Relaxed structures from a DFT study of a Si dangling bond (backed by three O) near the interface of SiO2 on Si0.75Ge0.25(110) strained to Si

They can include metastable forms and reference structures, such as a clean host or a free molecule. Learned potentials proposed many of the starting structures, and made any amorphous part.

A reaction's end (Ge24H8NO73Si128, net moment 1 μB), relaxed in r2SCAN:
234
Lattice="10.8886 0 0 0 11.5491 0 -0.1192 0.8476 31.2664" pbc="T T T"
Si 1.518 0.326 0.644
Si 1.495 4.082 0.561
Si 7.963 6.093 0.629
Si 1.469 7.896 0.611
Si 7.941 2.158 0.653
Si 2.845 6.018 0.705
Si 2.735 9.877 0.701
Si 6.628 0.221 0.848
Si 2.91 2.211 0.799
Si 6.695 4.137 0.835
Si 6.693 8.038 0.834
Si 8.065 9.937 0.789
Si 0.003 0.296 2.508
Si 9.496 2.195 2.47
Si 0.008 4.117 2.461
Si 9.493 6.028 2.459
Ge 0.018 7.952 2.539
Si 9.532 9.92 2.607
Si 4.021 6.048 2.728
Si 3.985 9.904 2.696
Si 5.348 0.244 2.781
Si 4.06 2.186 2.802
Ge 5.41 4.131 2.808
Ge 5.389 7.995 2.793
Si 1.236 0.267 4.543
Si 8.156 2.189 4.471
Si 1.281 4.157 4.49
Si 8.201 6.045 4.491
Si 6.783 0.283 4.615
Ge 2.611 2.197 4.647
Si 2.661 6.045 4.613
Si 1.292 7.943 4.593
Ge 2.64 9.898 4.635
Ge 8.184 9.899 4.595
Si 6.858 4.13 4.658
Si 6.821 7.944 4.667
Si 10.848 0.242 6.508
Ge 9.462 2.166 6.482
Ge -0.025 4.146 6.493
Si 4.076 6.04 6.509
Si 9.495 6.086 6.462
Si 10.86 7.977 6.539
Si 5.453 0.252 6.556
Ge 4.073 2.204 6.591
Si 5.466 4.142 6.552
Si 5.43 7.968 6.567
Si 4.077 9.894 6.56
Si 9.509 9.886 6.574
Ge 8.12 6.059 8.418
Ge 1.341 0.264 8.469
Si 6.786 0.261 8.485
Si 2.698 2.217 8.53
Si 8.12 2.186 8.466
Si 1.331 4.103 8.477
Si 6.77 4.099 8.49
Ge 2.713 6.046 8.475
Si 1.334 7.992 8.469
Si 6.745 8.002 8.521
Si 2.734 9.87 8.498
Si 8.142 9.894 8.492
Si 9.484 2.183 10.39
Si -0.017 4.082 10.404
Si 4.072 6.081 10.429
Ge 9.539 6.058 10.393
Si 0.013 8.015 10.424
Si 9.509 9.896 10.408
Si -0.038 11.816 10.435
Ge 5.401 11.811 10.441
Si 4.008 2.198 10.464
Ge 5.413 4.121 10.456
Si 5.426 7.983 10.475
Si 4.031 9.859 10.467
Si 8.13 2.188 12.319
Si 1.314 4.098 12.346
Si 2.674 2.184 12.392
Si 6.779 4.091 12.41
Ge 2.673 6.061 12.35
Ge 8.132 6.051 12.38
Si 1.303 8.016 12.402
Si 6.741 7.99 12.432
Si 2.703 9.897 12.415
Ge 8.159 9.896 12.38
Si 1.339 11.802 12.357
Si 6.772 11.83 12.396
Si 4.053 2.169 14.301
Ge 9.515 2.214 14.252
Si 0.003 4.149 14.29
Si 5.421 4.07 14.327
Ge 4.097 6.064 14.327
Si 9.525 6.062 14.304
Ge 0.013 11.779 14.348
Si 5.414 11.822 14.317
Si -0.031 7.979 14.351
Si 5.423 8.032 14.392
Si 4.027 9.917 14.387
Si 9.482 9.863 14.369
Si 1.454 4.097 16.145
Ge 8.07 6.053 16.191
Si 6.75 11.824 16.248
Si 2.775 2.166 16.259
Ge 8.193 2.191 16.269
Si 6.732 4.09 16.266
Si 2.725 6.033 16.259
Si 8.077 9.908 16.255
Si 1.351 11.847 16.337
Ge 1.306 7.971 16.36
Si 6.687 8.02 16.388
Si 2.711 9.922 16.38
Si 9.512 5.941 18.043
Si 0.179 4.191 18.055
Si 4.108 2.18 18.213
Si 9.659 2.323 18.177
Si 5.434 4.112 18.238
Si 4.025 5.994 18.201
Si 10.663 7.97 18.245
Si 9.414 9.967 18.16
Si 5.452 11.8 18.209
Si -0.034 11.811 18.266
Si 5.285 7.946 18.369
Si 4.001 9.977 18.388
O 8.593 5.511 19.35
H 3.183 2.166 19.387
O 8.623 2.757 19.388
O 1.035 4.334 19.473
O 3.08 6.005 19.549
O 8.527 10.096 19.549
O 6.449 11.748 19.523
O 6.379 4.111 19.598
O 0.851 11.587 19.639
O 6.09 7.668 19.802
O 3.127 10.282 19.768
Si 7.96 4.135 19.933
Si 1.894 5.341 20.414
Si 7.435 10.866 20.45
Si 0.261 7.92 20.532
Si 1.767 10.643 20.59
O 0.984 6.537 21.006
O 1.075 9.244 20.994
H 9.825 7.964 21.179
Si 6.115 8.201 21.325
O 6.645 9.728 21.285
O 8.272 4.145 21.492
O 8.112 11.897 21.495
O 2.499 4.508 21.645
O 4.643 8.233 22.017
O 1.953 11.442 21.974
O 7.004 7.231 22.29
O 4.953 3.976 22.54
O 3.088 2.096 22.564
Si 3.357 3.684 22.705
Si 8.732 4.612 22.947
Si 7.706 0.825 22.987
O 6.618 2.013 22.971
O 9.192 6.168 23.033
Si 2.092 0.973 23.164
O 9.973 3.714 23.44
Si 8.108 7.292 23.495
Si 6.091 3.414 23.563
Si 4.462 8.336 23.625
O 0.709 1.664 23.665
O 8.421 8.882 23.679
O 7.004 11.148 23.729
O 9.031 1.266 23.781
O 7.372 4.37 23.819
O 3.241 9.301 24.003
Si 10.208 2.292 24.175
O 2.93 4.048 24.235
O 4.106 6.857 24.206
O 5.83 8.915 24.29
Si 7.232 9.729 24.427
O 2.721 11.796 24.477
O 0.906 9.864 24.912
O 5.336 3.254 25
O 7.788 6.851 25.041
Si 2.463 10.282 25.019
H 0.234 10.303 25.448
Si 3.89 3.783 25.521
Si 3.555 6.653 25.721
O 10.111 2.547 25.784
O 1.951 6.869 25.804
H 5.424 0.952 25.882
O 7.604 9.997 25.974
O 10.24 7.161 26.123
H 9.884 11.331 26.109
O 9.026 4.889 26.328
O 3.994 5.201 26.287
Si 8.77 6.489 26.281
N 6.198 0.82 26.509
O 3.273 2.655 26.48
O 3.025 10.118 26.54
O 4.273 7.777 26.604
H 6.73 1.662 26.651
Si 0.772 7.074 26.886
Si 9.463 3.465 26.952
Si 6.708 10.872 27.041
Si 4.075 9.187 27.353
O 5.464 9.944 27.404
O 8.139 2.807 27.644
O 8.091 7.063 27.627
O 1.389 1.352 27.788
O 1.019 8.397 27.78
Si 2.664 2.328 27.928
O 0.83 5.868 27.951
O 10.491 3.631 28.19
O 7.548 11.041 28.407
O 2.192 3.708 28.641
O 9.914 12.099 28.588
O 9.715 9.494 28.677
O 3.741 1.546 28.848
Si 0.799 4.519 28.811
O 3.75 8.778 28.894
Si 7.48 3.372 29.023
O 7.457 4.968 28.955
Si 7.42 6.569 29.002
Si 0.393 9.222 29.007
Si 0.59 12.168 28.979
O 5.944 2.904 29.107
O 5.892 7.102 29.1
O 1.154 10.653 29.114
Si 8.969 10.875 29.089
Si 4.807 2.107 29.922
Si 4.736 7.937 29.877
O 8.334 2.901 30.328
O 8.309 7.037 30.289
O 0.724 1.372 30.404
O 0.561 4.846 30.379
O 0.526 8.515 30.454
O 3.804 6.908 30.713
O 8.872 10.909 30.697
O 5.517 0.935 30.779
H 3.57 10.764 30.835
O 3.995 3.083 30.926
O 5.489 8.983 30.855
H 5.606 5.015 30.983

A reaction's end (Ge24H8NO73Si128, net moment 1 μB), relaxed in r2SCAN:
234
Lattice="10.8886 0 0 0 11.5491 0 -0.1192 0.8476 31.2664" pbc="T T T"
Si 1.502 0.321 0.627
Si 1.498 4.089 0.561
Si 7.962 6.077 0.63
Si 1.464 7.897 0.642
Si 7.94 2.163 0.652
Si 2.85 6.023 0.71
Si 2.731 9.878 0.704
Si 2.9 2.205 0.78
Si 6.682 4.132 0.84
Si 6.701 8.033 0.835
Si 8.069 9.932 0.82
Si 6.635 0.218 0.856
Si 0.002 0.297 2.497
Si 9.495 2.195 2.46
Si 0.006 4.114 2.451
Si 9.49 6.023 2.46
Ge 0.013 7.947 2.558
Si 9.538 9.919 2.622
Si 4.02 6.048 2.731
Si 3.986 9.904 2.692
Si 5.347 0.246 2.78
Si 4.049 2.18 2.784
Ge 5.398 4.124 2.812
Ge 5.389 7.994 2.79
Si 1.232 0.269 4.533
Si 8.162 2.187 4.468
Si 1.276 4.161 4.486
Si 8.199 6.043 4.498
Si 6.785 0.286 4.615
Ge 2.605 2.199 4.637
Si 2.659 6.044 4.619
Si 1.291 7.937 4.606
Ge 2.636 9.898 4.632
Ge 8.181 9.898 4.606
Si 6.86 4.125 4.658
Si 6.82 7.94 4.67
Si 10.849 0.241 6.506
Ge 9.468 2.171 6.486
Ge -0.021 4.153 6.496
Si 4.08 6.039 6.507
Si 9.491 6.087 6.464
Si 10.86 7.975 6.544
Si 5.453 0.252 6.558
Ge 4.074 2.208 6.585
Si 5.47 4.143 6.553
Si 5.429 7.968 6.568
Si 4.077 9.895 6.559
Si 9.511 9.887 6.582
Ge 8.119 6.06 8.424
Ge 1.341 0.268 8.469
Si 6.788 0.265 8.488
Si 2.7 2.22 8.53
Si 8.123 2.19 8.474
Si 1.331 4.104 8.477
Si 6.772 4.101 8.489
Ge 2.713 6.048 8.475
Si 1.335 7.999 8.47
Si 6.747 8.01 8.52
Si 2.735 9.876 8.497
Si 8.145 9.899 8.498
Si 9.49 2.187 10.393
Si -0.012 4.083 10.407
Si 4.076 6.088 10.434
Ge 9.547 6.064 10.401
Si 0.019 8.02 10.43
Si 9.517 9.902 10.41
Si -0.032 11.823 10.436
Ge 5.405 11.816 10.442
Si 4.01 2.201 10.461
Ge 5.413 4.124 10.455
Si 5.427 7.989 10.475
Si 4.034 9.865 10.461
Si 8.134 2.193 12.322
Si 1.319 4.106 12.349
Si 2.679 2.189 12.393
Si 6.783 4.097 12.409
Ge 2.676 6.067 12.355
Ge 8.135 6.056 12.385
Si 1.306 8.021 12.402
Si 6.742 7.994 12.429
Si 2.708 9.898 12.413
Ge 8.161 9.9 12.383
Si 1.346 11.807 12.357
Si 6.776 11.838 12.399
Si 4.058 2.176 14.306
Ge 9.524 2.22 14.256
Si 5.427 4.077 14.328
Si 0.01 4.157 14.294
Ge 4.103 6.07 14.33
Si 9.531 6.067 14.305
Si -0.029 7.986 14.346
Si 5.419 11.827 14.324
Si 5.425 8.04 14.389
Si 4.03 9.925 14.386
Si 9.486 9.871 14.371
Ge 0.02 11.782 14.352
Si 1.459 4.103 16.149
Ge 8.081 6.062 16.2
Si 2.776 2.172 16.265
Ge 8.2 2.197 16.275
Si 6.744 4.097 16.264
Si 2.73 6.038 16.268
Si 8.081 9.914 16.259
Si 6.754 11.829 16.259
Si 1.352 11.852 16.344
Ge 1.312 7.979 16.356
Si 6.694 8.026 16.385
Si 2.711 9.93 16.375
Si 0.185 4.197 18.057
Si 9.521 5.947 18.053
Si 4.112 2.19 18.215
Si 9.667 2.328 18.176
Si 5.446 4.116 18.23
Si 4.035 5.996 18.205
Si 10.675 7.978 18.248
Si 9.415 9.969 18.164
Si 5.444 11.803 18.209
Si -0.034 11.816 18.268
Si 5.285 7.958 18.351
Si 3.993 9.981 18.377
H 3.201 2.18 19.402
O 8.642 2.754 19.409
O 8.616 5.514 19.379
O 1.035 4.348 19.488
O 6.39 4.115 19.601
O 3.116 5.991 19.581
O 8.516 10.088 19.561
O 6.419 11.737 19.552
O 0.84 11.591 19.657
O 6.096 7.701 19.802
O 3.124 10.273 19.774
Si 7.97 4.135 19.928
Si 1.903 5.349 20.417
Si 7.422 10.857 20.447
Si 0.277 7.93 20.524
Si 1.768 10.647 20.586
O 1.012 6.556 21.023
O 1.071 9.258 21.034
H 9.846 7.963 21.189
Si 6.095 8.217 21.318
O 6.657 9.737 21.344
O 8.258 4.136 21.505
O 8.102 11.89 21.504
O 2.485 4.507 21.668
O 4.614 8.261 22.001
O 1.972 11.457 21.975
O 6.951 7.238 22.319
O 3.139 2.1 22.598
O 4.958 4.019 22.561
Si 3.362 3.698 22.712
Si 8.742 4.631 22.935
Si 7.729 0.87 22.968
O 6.62 2.04 23.005
O 9.183 6.196 23.017
Si 2.11 0.985 23.158
O 9.994 3.76 23.451
Si 8.085 7.298 23.481
O 0.741 1.713 23.648
Si 6.102 3.461 23.565
Si 4.423 8.36 23.599
O 8.394 8.902 23.661
O 9.05 1.316 23.758
O 7.391 4.4 23.834
O 7.027 11.242 23.823
O 3.163 9.27 23.997
Si 10.239 2.327 24.162
O 4.133 6.877 24.206
O 2.943 4.059 24.251
O 5.776 9.002 24.264
Si 7.203 9.75 24.38
O 2.713 11.792 24.482
H 0.396 9.253 24.641
O 0.781 10.091 24.905
O 5.362 3.273 25.019
O 7.8 6.881 25.043
Si 2.384 10.284 24.989
H 6.21 0.928 25.502
Si 3.904 3.802 25.531
Si 3.583 6.685 25.722
O 10.121 2.558 25.774
O 1.979 6.936 25.805
O 7.571 9.982 25.957
O 10.265 7.168 26.098
O 9.044 4.901 26.334
O 3.998 5.227 26.293
Si 8.785 6.5 26.278
N 6.356 0.888 26.512
O 3.329 2.651 26.495
O 2.901 10.064 26.52
O 4.322 7.823 26.586
H 7.08 1.586 26.768
H 5.491 1.222 26.946
Si 9.477 3.469 26.946
Si 0.786 7.044 26.894
Si 6.742 10.745 27.09
Si 4.002 9.209 27.338
O 5.311 10.15 27.326
O 8.128 2.795 27.604
O 8.108 7.074 27.623
O 1.394 1.32 27.757
O 1.011 8.327 27.834
Si 2.665 2.293 27.922
O 0.851 5.774 27.863
O 10.472 3.6 28.208
O 7.523 10.959 28.449
O 2.187 3.659 28.641
O 9.893 12.06 28.551
O 9.696 9.456 28.693
O 3.781 1.494 28.791
Si 0.8 4.482 28.813
O 7.381 4.96 28.862
O 3.766 8.81 28.881
Si 0.576 12.141 28.95
O 5.942 2.818 29.019
Si 7.458 3.373 29.001
Si 7.404 6.562 28.986
Si 0.379 9.191 29.034
O 5.887 7.136 29.055
O 1.135 10.625 29.08
Si 8.984 10.843 29.123
Si 4.805 2.077 29.915
Si 4.741 7.951 29.877
O 8.31 2.926 30.299
O 8.298 6.985 30.272
O 0.719 1.352 30.364
O 0.577 4.869 30.355
O 0.507 8.513 30.483
O 3.797 6.929 30.692
O 8.877 10.921 30.712
O 5.533 0.921 30.764
O 5.513 8.998 30.829
H 3.546 10.753 30.82
O 3.972 3.065 30.87
H 5.614 5.005 30.964

A reaction's end (Ge24H8NO73Si128, net moment 1 μB), relaxed in r2SCAN:
234
Lattice="10.8886 0 0 0 11.5491 0 -0.1192 0.8476 31.2664" pbc="T T T"
Si 1.514 0.329 0.644
Si 1.507 4.09 0.574
Si 7.967 6.1 0.649
Si 1.473 7.901 0.636
Si 7.946 2.167 0.667
Si 2.856 6.026 0.715
Si 2.737 9.883 0.713
Si 2.911 2.21 0.805
Si 6.7 8.048 0.847
Si 8.075 9.944 0.8
Si 6.637 0.226 0.863
Si 6.698 4.145 0.852
Si 0.008 0.302 2.518
Si 9.502 2.203 2.483
Si 0.015 4.124 2.474
Si 9.499 6.034 2.477
Ge 0.024 7.957 2.563
Si 9.539 9.925 2.621
Si 4.028 6.055 2.741
Si 3.989 9.911 2.708
Si 5.353 0.251 2.794
Si 4.06 2.19 2.811
Ge 5.411 4.134 2.823
Ge 5.395 8.003 2.806
Si 8.161 2.196 4.484
Si 1.286 4.163 4.504
Si 8.205 6.05 4.506
Si 1.24 0.273 4.555
Si 6.788 0.29 4.629
Si 2.667 6.052 4.626
Si 1.299 7.949 4.613
Ge 2.645 9.905 4.649
Ge 8.189 9.905 4.608
Ge 2.615 2.203 4.659
Si 6.861 4.135 4.672
Si 6.826 7.95 4.681
Si 10.852 0.248 6.521
Ge 9.467 2.172 6.496
Ge -0.02 4.153 6.507
Si 4.082 6.046 6.522
Si 9.498 6.091 6.478
Si 5.458 0.259 6.57
Ge 4.077 2.21 6.604
Si 5.471 4.147 6.567
Si -0.025 7.983 6.556
Si 5.435 7.974 6.581
Si 4.082 9.901 6.575
Si 9.513 9.892 6.588
Ge 8.124 6.064 8.434
Ge 1.345 0.269 8.483
Si 6.79 0.267 8.5
Si 2.702 2.223 8.544
Si 8.124 2.191 8.481
Si 1.335 4.109 8.491
Si 6.774 4.104 8.505
Ge 2.717 6.052 8.488
Si 1.338 7.998 8.485
Si 6.749 8.008 8.536
Si 2.738 9.876 8.512
Si 8.146 9.9 8.506
Si 9.489 2.188 10.405
Si -0.013 4.088 10.419
Si 4.076 6.087 10.443
Ge 9.543 6.064 10.409
Si 0.017 8.02 10.44
Si 9.513 9.901 10.422
Si -0.034 11.821 10.449
Si 4.012 2.203 10.479
Ge 5.417 4.126 10.471
Si 5.429 7.989 10.491
Si 4.035 9.864 10.482
Ge 5.405 11.816 10.456
Si 8.133 2.192 12.334
Si 2.678 2.189 12.408
Si 1.317 4.103 12.362
Si 6.783 4.095 12.425
Ge 2.676 6.066 12.364
Ge 8.136 6.055 12.396
Si 1.307 8.021 12.417
Si 6.745 7.994 12.448
Si 2.706 9.901 12.431
Ge 8.163 9.9 12.396
Si 1.343 11.807 12.372
Si 6.776 11.835 12.411
Si 4.057 2.173 14.316
Ge 9.518 2.217 14.267
Si 5.425 4.074 14.343
Si 0.007 4.152 14.307
Ge 4.101 6.068 14.341
Si 9.528 6.065 14.321
Si 5.418 11.826 14.332
Si -0.028 7.982 14.365
Si 5.426 8.035 14.408
Si 4.031 9.921 14.402
Si 9.486 9.867 14.385
Ge 0.016 11.783 14.363
Si 1.458 4.099 16.162
Ge 8.073 6.056 16.209
Si 2.782 2.169 16.277
Ge 8.195 2.193 16.285
Si 6.735 4.093 16.283
Si 2.729 6.035 16.272
Si 8.078 9.911 16.271
Si 6.75 11.826 16.266
Ge 1.31 7.973 16.372
Si 6.69 8.022 16.406
Si 2.714 9.924 16.394
Si 1.356 11.851 16.352
Si 0.183 4.194 18.072
Si 9.515 5.943 18.061
Si 4.113 2.181 18.234
Si 9.662 2.326 18.191
Si 4.028 5.995 18.214
Si 9.42 9.972 18.173
Si 5.452 11.796 18.229
Si 5.439 4.113 18.257
Si 10.667 7.974 18.256
Si -0.031 11.816 18.277
Si 5.286 7.946 18.387
Si 3.998 9.976 18.406
H 3.185 2.168 19.405
O 8.627 2.759 19.403
O 8.601 5.513 19.371
O 1.037 4.338 19.492
O 6.452 11.734 19.538
O 6.386 4.116 19.617
O 3.08 6.011 19.56
O 8.544 10.105 19.568
O 0.848 11.588 19.653
O 6.085 7.664 19.824
O 3.116 10.274 19.783
Si 7.966 4.137 19.952
Si 1.898 5.346 20.429
Si 0.262 7.923 20.541
Si 7.445 10.865 20.47
Si 1.761 10.646 20.607
O 0.989 6.544 21.023
O 1.063 9.249 21.021
H 9.824 7.957 21.184
Si 6.112 8.198 21.346
O 6.677 9.712 21.306
O 8.281 4.141 21.511
O 8.11 11.906 21.511
O 2.509 4.518 21.66
O 4.636 8.253 22.028
O 1.943 11.45 21.989
H 4.75 11.481 22.036
O 6.982 7.22 22.322
O 3.094 2.102 22.571
O 4.96 3.98 22.56
Si 3.363 3.689 22.719
Si 7.716 0.831 23.009
O 6.622 2.015 23.006
Si 8.739 4.609 22.967
O 9.188 6.171 23.049
Si 2.097 0.982 23.179
O 9.981 3.722 23.47
Si 8.093 7.28 23.518
Si 6.095 3.42 23.588
Si 4.45 8.352 23.637
O 0.728 1.69 23.679
O 8.418 8.867 23.707
O 7.026 11.146 23.748
O 9.045 1.276 23.788
O 7.377 4.376 23.839
O 3.202 9.286 24.021
Si 10.22 2.292 24.198
O 2.931 4.053 24.248
O 4.108 6.867 24.217
O 5.818 8.934 24.297
Si 7.231 9.729 24.45
O 2.741 11.802 24.484
H 0.394 9.279 24.883
O 0.826 10.134 24.929
O 5.337 3.278 25.026
Si 2.431 10.299 25.022
O 7.793 6.841 25.071
Si 3.885 3.795 25.539
Si 3.564 6.675 25.736
O 10.121 2.546 25.805
O 1.958 6.926 25.819
H 5.465 1.013 25.912
O 7.59 9.982 25.999
O 10.262 7.183 26.125
O 3.97 5.216 26.305
Si 8.791 6.495 26.302
O 9.071 4.901 26.359
N 6.263 0.854 26.502
O 3.275 2.664 26.499
O 2.963 10.078 26.544
O 4.3 7.79 26.616
H 6.807 1.684 26.659
Si 0.783 7.059 26.92
Si 9.48 3.462 26.974
Si 6.711 10.891 27.047
Si 4.062 9.204 27.354
O 5.411 10.027 27.378
O 8.143 2.825 27.657
O 8.125 7.071 27.652
O 1.402 1.34 27.8
O 1.016 8.361 27.838
Si 2.674 2.314 27.946
O 0.846 5.818 27.929
O 10.498 3.605 28.223
O 7.534 11.017 28.429
O 9.911 12.086 28.579
O 2.203 3.686 28.677
O 9.706 9.481 28.703
Si 0.809 4.494 28.832
O 3.76 1.534 28.855
O 3.763 8.792 28.899
Si 7.483 3.384 29.037
O 7.452 4.981 28.966
Si 7.434 6.581 29.019
Si 0.381 9.217 29.039
Si 0.583 12.157 28.979
O 5.949 2.91 29.123
O 5.909 7.127 29.108
O 1.148 10.644 29.134
Si 8.965 10.871 29.094
Si 4.817 2.103 29.934
Si 4.747 7.952 29.885
O 8.339 2.916 30.342
O 8.32 7.038 30.31
O 0.714 1.365 30.407
O 0.572 4.861 30.389
O 0.513 8.519 30.492
O 3.813 6.923 30.719
O 8.876 10.924 30.705
O 5.53 0.935 30.793
H 3.572 10.766 30.848
O 4 3.076 30.937
O 5.495 8.996 30.869
H 5.609 5.023 30.998

A reaction's end (Ge24H8NO73Si128, net moment 1 μB), relaxed in r2SCAN:
234
Lattice="10.8886 0 0 0 11.5491 0 -0.1192 0.8476 31.2664" pbc="T T T"
Si 1.504 0.323 0.627
Si 1.5 4.09 0.562
Si 7.964 6.079 0.63
Si 1.466 7.899 0.641
Si 7.942 2.165 0.652
Si 2.851 6.025 0.709
Si 2.733 9.88 0.704
Si 2.902 2.207 0.781
Si 6.685 4.134 0.84
Si 6.702 8.035 0.835
Si 8.07 9.934 0.82
Si 6.637 0.22 0.856
Si 0.003 0.299 2.496
Si 9.497 2.196 2.461
Si 0.008 4.116 2.451
Si 9.492 6.025 2.46
Ge 0.015 7.948 2.558
Si 9.54 9.92 2.621
Si 4.022 6.05 2.73
Si 3.988 9.906 2.691
Si 5.348 0.248 2.78
Si 4.051 2.183 2.784
Ge 5.4 4.126 2.811
Ge 5.391 7.996 2.79
Si 1.234 0.271 4.532
Si 8.163 2.188 4.467
Si 1.278 4.163 4.486
Si 8.2 6.045 4.497
Si 6.786 0.288 4.614
Ge 2.607 2.2 4.636
Si 2.661 6.046 4.618
Si 1.292 7.939 4.606
Ge 2.638 9.9 4.631
Ge 8.183 9.899 4.605
Si 6.862 4.127 4.658
Si 6.821 7.942 4.67
Si 10.851 0.243 6.505
Ge 9.469 2.172 6.486
Ge -0.02 4.154 6.496
Si 4.082 6.041 6.507
Si 9.493 6.088 6.464
Si 10.861 7.977 6.544
Si 5.455 0.254 6.558
Ge 4.075 2.21 6.585
Si 5.471 4.144 6.553
Si 5.43 7.97 6.567
Si 4.079 9.897 6.559
Si 9.513 9.888 6.582
Ge 8.121 6.061 8.423
Ge 1.342 0.27 8.468
Si 6.79 0.266 8.488
Si 2.701 2.221 8.529
Si 8.125 2.191 8.473
Si 1.333 4.105 8.477
Si 6.774 4.102 8.488
Ge 2.714 6.049 8.474
Si 1.337 8 8.47
Si 6.749 8.011 8.519
Si 2.736 9.877 8.496
Si 8.146 9.9 8.498
Si 9.491 2.188 10.392
Si -0.011 4.084 10.406
Si 4.078 6.09 10.433
Ge 9.549 6.065 10.4
Si 0.02 8.021 10.43
Si 9.519 9.903 10.409
Si -0.031 11.824 10.436
Ge 5.406 11.818 10.442
Si 4.011 2.202 10.46
Ge 5.415 4.125 10.454
Si 5.428 7.99 10.474
Si 4.035 9.866 10.46
Si 8.136 2.194 12.321
Si 1.32 4.107 12.348
Si 2.68 2.19 12.392
Si 6.785 4.098 12.408
Ge 2.678 6.069 12.355
Ge 8.136 6.058 12.385
Si 1.307 8.022 12.401
Si 6.744 7.995 12.428
Si 2.709 9.9 12.412
Ge 8.162 9.901 12.382
Si 1.347 11.808 12.356
Si 6.777 11.839 12.398
Si 4.059 2.177 14.305
Ge 9.526 2.221 14.255
Si 5.429 4.078 14.327
Si 0.011 4.158 14.293
Ge 4.104 6.071 14.329
Si 9.533 6.068 14.304
Si -0.027 7.987 14.345
Si 5.42 11.829 14.323
Si 5.426 8.041 14.388
Si 4.031 9.926 14.385
Si 9.488 9.872 14.37
Ge 0.021 11.783 14.351
Si 1.46 4.104 16.148
Ge 8.082 6.063 16.199
Si 2.778 2.173 16.264
Ge 8.201 2.198 16.273
Si 6.745 4.098 16.262
Si 2.731 6.039 16.267
Si 8.082 9.915 16.258
Si 6.756 11.831 16.258
Si 1.353 11.854 16.343
Ge 1.313 7.98 16.356
Si 6.695 8.027 16.384
Si 2.712 9.931 16.374
Si 0.186 4.198 18.056
Si 9.522 5.947 18.052
Si 4.113 2.191 18.214
Si 9.668 2.329 18.175
Si 5.447 4.117 18.229
Si 4.036 5.997 18.204
Si 10.676 7.979 18.247
Si 9.416 9.97 18.163
Si 5.446 11.804 18.207
Si -0.032 11.817 18.267
Si 5.287 7.958 18.35
Si 3.994 9.982 18.375
H 3.202 2.181 19.401
O 8.643 2.755 19.408
O 8.617 5.515 19.378
O 1.036 4.349 19.488
O 6.391 4.115 19.6
O 3.118 5.991 19.58
O 8.517 10.09 19.56
O 6.42 11.738 19.551
O 0.842 11.592 19.656
O 6.097 7.701 19.801
O 3.127 10.275 19.773
Si 7.971 4.136 19.927
Si 1.904 5.35 20.417
Si 7.423 10.859 20.446
Si 0.279 7.932 20.523
Si 1.77 10.648 20.585
O 1.013 6.557 21.021
O 1.073 9.259 21.032
H 9.849 7.965 21.19
Si 6.097 8.217 21.316
O 6.659 9.737 21.343
O 8.258 4.136 21.504
O 8.104 11.891 21.504
O 2.485 4.508 21.668
O 4.616 8.261 22
O 1.974 11.457 21.974
O 6.953 7.239 22.317
O 3.139 2.101 22.599
O 4.959 4.019 22.56
Si 3.362 3.699 22.712
Si 8.743 4.631 22.933
Si 7.729 0.87 22.967
O 6.62 2.04 23.006
O 9.185 6.196 23.016
Si 2.11 0.985 23.157
O 9.994 3.759 23.449
Si 8.088 7.298 23.48
O 0.74 1.712 23.646
Si 6.103 3.461 23.565
Si 4.426 8.36 23.599
O 8.397 8.902 23.66
O 9.049 1.316 23.76
O 7.391 4.401 23.833
O 7.027 11.24 23.821
O 3.166 9.271 23.998
Si 10.239 2.327 24.161
O 4.134 6.877 24.206
O 2.944 4.061 24.251
O 5.779 8.999 24.263
Si 7.206 9.749 24.379
O 2.712 11.792 24.482
H 0.394 9.248 24.663
O 0.783 10.092 24.902
O 5.362 3.274 25.018
O 7.802 6.882 25.043
Si 2.385 10.284 24.989
H 6.217 0.932 25.499
Si 3.905 3.804 25.53
Si 3.586 6.686 25.722
O 10.121 2.559 25.774
O 1.982 6.938 25.807
O 7.573 9.983 25.956
O 10.268 7.17 26.097
O 9.047 4.903 26.334
O 4 5.229 26.293
Si 8.788 6.502 26.277
N 6.361 0.891 26.509
O 3.331 2.653 26.495
O 2.903 10.065 26.52
O 4.325 7.824 26.585
H 7.086 1.588 26.766
H 5.495 1.227 26.941
Si 9.478 3.471 26.945
Si 0.787 7.046 26.895
Si 6.744 10.747 27.087
Si 4.005 9.211 27.336
O 5.313 10.153 27.324
O 8.129 2.797 27.604
O 8.111 7.077 27.622
O 1.396 1.322 27.758
O 1.012 8.331 27.833
Si 2.667 2.296 27.922
O 0.851 5.778 27.867
O 10.474 3.602 28.207
O 7.525 10.963 28.446
O 2.19 3.662 28.641
O 9.895 12.063 28.551
O 9.698 9.459 28.692
O 3.784 1.497 28.791
Si 0.802 4.484 28.814
O 7.386 4.963 28.863
O 3.769 8.812 28.88
Si 0.578 12.144 28.95
O 5.944 2.823 29.021
Si 7.461 3.376 29.001
Si 7.407 6.565 28.986
Si 0.38 9.194 29.033
O 5.89 7.137 29.055
O 1.136 10.628 29.081
Si 8.985 10.846 29.122
Si 4.808 2.081 29.916
Si 4.744 7.952 29.877
O 8.313 2.928 30.299
O 8.301 6.989 30.272
O 0.721 1.355 30.364
O 0.577 4.869 30.356
O 0.51 8.514 30.482
O 3.799 6.93 30.691
O 8.877 10.922 30.711
O 5.535 0.923 30.763
O 5.515 8.998 30.829
H 3.548 10.756 30.82
O 3.974 3.067 30.87
H 5.617 5.007 30.962
